Relaxed point defects in ZnGeSb2 (I-42d)

Each is one defect in a periodic cell, named by the atoms that it adds and removes. Nearby atoms may have rearranged, and its site needn't be the most stable one. Unless it was free, the lattice is the bulk crystal's, which may come from another functional.

Bi in place of one Ge atom (BiGe11Sb24Zn12, charge -1), relaxed in r2SCAN:
48
Lattice="3.0594 -9.1782 -6.081 3.0594 9.1782 -6.081 9.1782 -3.0594 6.081" pbc="T T T"
Zn 6.18 -3.074 -9.195
Sb 7.783 -1.593 -7.772
Sb 4.512 1.661 -7.745
Sb 4.656 -4.548 -7.635
Zn 9.182 -3.061 -6.161
Ge 6.15 -6.11 -6.082
Zn 15.203 -3.033 -5.979
Bi 5.812 -0.294 -5.965
Zn 9.178 2.977 -5.987
Sb 4.594 -7.641 -4.56
Sb 7.698 -4.555 -4.582
Sb 10.611 -1.515 -4.63
Sb 4.583 4.565 -4.613
Sb 13.736 -4.587 -4.503
Sb 7.652 1.487 -4.486
Sb 4.018 -1.989 -3.993
Ge 6.216 -9.178 -3.129
Zn 3.104 -6.062 -3.084
Ge 12.159 -3 -3.092
Ge 6.136 3.08 -3.053
Zn 9.168 -6.093 -3.049
Ge 6.107 -3.16 -2.961
Zn 9.19 -0.015 -3.018
Zn 2.947 0.112 -2.89
Sb 10.707 -10.714 -1.509
Sb 7.65 -7.611 -1.522
Sb 10.708 -4.588 -1.538
Sb 7.693 -1.561 -1.517
Sb 4.628 1.527 -1.504
Sb 10.715 1.508 -1.523
Sb 7.667 4.618 -1.526
Sb 4.617 -4.714 -1.418
Sb 1.438 -1.462 -1.395
Zn 12.259 -6.12 -0.104
Ge 9.16 -9.171 -0.009
Ge 9.19 -3.09 0.041
Ge 3.088 -3.047 -0.02
Zn 6.198 -0.005 -0.048
Zn 12.244 0.008 -0.048
Ge 9.183 3.064 -0.018
Sb 10.756 -7.621 1.467
Sb 4.708 -1.532 1.466
Sb 10.749 -1.498 1.52
Sb 7.619 1.551 1.526
Sb 7.635 -4.623 1.565
Zn 6.15 -3.055 3.039
Ge 9.189 0.027 3.033
Ge 9.227 -6.112 3.057

Bi in place of one Ge atom (BiGe11Sb24Zn12, charge +1), relaxed in HSE06:
48
Lattice="3.0594 -9.1782 -6.081 3.0594 9.1782 -6.081 9.1782 -3.0594 6.081" pbc="T T T"
Zn 6.047 -3.107 -9.199
Sb 7.747 -1.682 -7.779
Sb 4.458 1.628 -7.744
Sb 4.584 -4.595 -7.589
Ge 6.118 -6.125 -6.087
Zn 9.171 -3.083 -6.064
Zn 15.284 -3.058 -6.081
Bi 6.107 -0.03 -6.07
Ge 12.217 -0.029 -6.103
Ge 6.119 6.106 -6.091
Sb 4.584 -7.656 -4.574
Sb 7.638 -4.601 -4.551
Sb 13.74 -4.587 -4.583
Sb 10.66 -1.521 -4.572
Sb 4.594 4.573 -4.571
Sb 4.439 -1.66 -4.368
Sb 7.766 1.628 -4.383
Ge 6.156 -9.174 -3.098
Zn 3.078 -6.102 -3.094
Ge 12.169 -3.094 -3.092
Zn 9.165 -6.121 -3.026
Ge 6.132 -3.121 -2.977
Zn 3.011 0.047 -2.964
Zn 9.213 -0.041 -2.961
Ge 12.227 3.048 -3.043
Ge 6.103 3.099 -2.984
Zn 9.176 6.119 -3.04
Sb 10.707 -10.722 -1.523
Sb 7.631 -7.656 -1.508
Sb 4.573 -4.645 -1.488
Sb 10.705 -4.614 -1.499
Sb 1.502 -1.551 -1.494
Sb 7.647 -1.548 -1.48
Sb 4.604 1.521 -1.486
Sb 10.716 1.535 -1.486
Sb 7.657 4.613 -1.488
Zn 12.217 -6.162 0.002
Zn 6.142 -6.114 0.015
Ge 9.189 -3.077 0.012
Zn 6.141 -0.001 0.017
Zn 12.21 -0.005 0.024
Ge 9.158 3.046 -0.003
Sb 10.665 -7.67 1.51
Sb 7.648 -4.581 1.541
Sb 4.61 -1.55 1.498
Sb 10.7 -1.535 1.541
Sb 7.634 1.538 1.545
Ge 9.17 0.002 3.043

Bi in place of one Ge atom (BiGe11Sb24Zn12, atomic moments summing to 0.5 μB), relaxed in HSE06:
48
Lattice="3.0594 -9.1782 -6.081 3.0594 9.1782 -6.081 9.1782 -3.0594 6.081" pbc="T T T"
Zn 6.077 -3.118 -9.218
Sb 7.781 -1.712 -7.808
Sb 4.426 1.657 -7.774
Sb 4.594 -4.591 -7.597
Ge 6.117 -6.135 -6.087
Zn 9.158 -3.079 -6.067
Bi 6.103 -0.04 -6.08
Ge 12.199 -0.026 -6.103
Zn 3.049 3.042 -6.059
Zn 15.262 -3.061 -6.047
Zn 9.198 3.054 -6.042
Sb 4.586 -7.659 -4.555
Sb 13.718 -4.585 -4.555
Sb 10.618 -1.505 -4.585
Sb 4.607 4.552 -4.588
Sb 7.632 -4.602 -4.549
Sb 7.786 1.639 -4.354
Sb 4.414 -1.697 -4.339
Ge 6.171 -9.203 -3.106
Zn 3.052 -6.085 -3.103
Ge 12.144 -3.052 -3.104
Zn 9.164 -6.124 -3.027
Ge 6.106 -3.139 -2.97
Ge 12.238 3.045 -3.034
Ge 6.133 3.112 -2.986
Zn 9.177 6.118 -3.039
Zn 3.003 0.02 -2.946
Zn 9.23 -0.012 -2.937
Sb 10.704 -10.719 -1.515
Sb 7.621 -7.656 -1.516
Sb 4.569 -4.668 -1.472
Sb 10.704 -4.597 -1.513
Sb 7.654 -1.559 -1.5
Sb 1.482 -1.536 -1.465
Sb 4.608 1.533 -1.508
Sb 10.74 1.534 -1.456
Sb 7.657 4.626 -1.467
Zn 12.219 -6.147 -0.015
Ge 3.063 -3.07 -0.011
Ge 9.189 -3.074 0.016
Zn 6.15 0.004 -0.015
Ge 9.163 3.051 -0.006
Sb 10.665 -7.653 1.48
Sb 7.657 -4.585 1.547
Sb 4.639 -1.545 1.475
Sb 10.711 -1.541 1.545
Sb 7.637 1.534 1.539
Ge 9.177 -0.002 3.043

Bi in place of one Ge atom (BiGe11Sb24Zn12, charge -1), relaxed in HSE06:
48
Lattice="3.0594 -9.1782 -6.081 3.0594 9.1782 -6.081 9.1782 -3.0594 6.081" pbc="T T T"
Zn 6.185 -3.077 -9.201
Sb 7.789 -1.576 -7.782
Sb 4.498 1.647 -7.742
Sb 4.645 -4.562 -7.632
Ge 6.144 -6.109 -6.094
Zn 9.17 -3.054 -6.149
Zn 15.225 -3.036 -5.98
Bi 5.839 -0.291 -5.976
Zn 9.175 2.983 -5.988
Sb 4.627 -7.633 -4.555
Sb 7.656 -4.561 -4.577
Sb 10.631 -1.51 -4.624
Sb 4.617 4.565 -4.609
Sb 13.715 -4.59 -4.516
Sb 7.636 1.493 -4.482
Sb 4.064 -1.969 -4.003
Ge 6.222 -9.185 -3.133
Zn 3.101 -6.064 -3.079
Zn 9.163 -6.093 -3.052
Ge 12.159 -3.008 -3.09
Ge 6.103 -3.159 -2.953
Zn 9.191 -0.01 -3.014
Ge 6.142 3.075 -3.041
Zn 2.943 0.101 -2.891
Sb 10.724 -10.693 -1.503
Sb 7.641 -7.631 -1.523
Sb 10.706 -4.572 -1.535
Sb 7.684 -1.577 -1.515
Sb 4.625 1.544 -1.505
Sb 10.725 1.53 -1.521
Sb 7.659 4.611 -1.518
Sb 4.619 -4.69 -1.421
Sb 1.438 -1.495 -1.406
Zn 12.257 -6.118 -0.087
Ge 9.16 -9.173 -0.016
Ge 3.087 -3.051 -0.03
Ge 9.187 -3.088 0.032
Zn 6.188 -0.004 -0.044
Zn 12.238 0.008 -0.034
Ge 9.177 3.058 -0.024
Sb 10.729 -7.63 1.466
Sb 4.682 -1.542 1.459
Sb 10.715 -1.512 1.523
Sb 7.642 1.551 1.529
Sb 7.659 -4.612 1.564
Ge 9.226 -6.116 3.048
Zn 6.152 -3.049 3.045
Ge 9.193 0.025 3.034
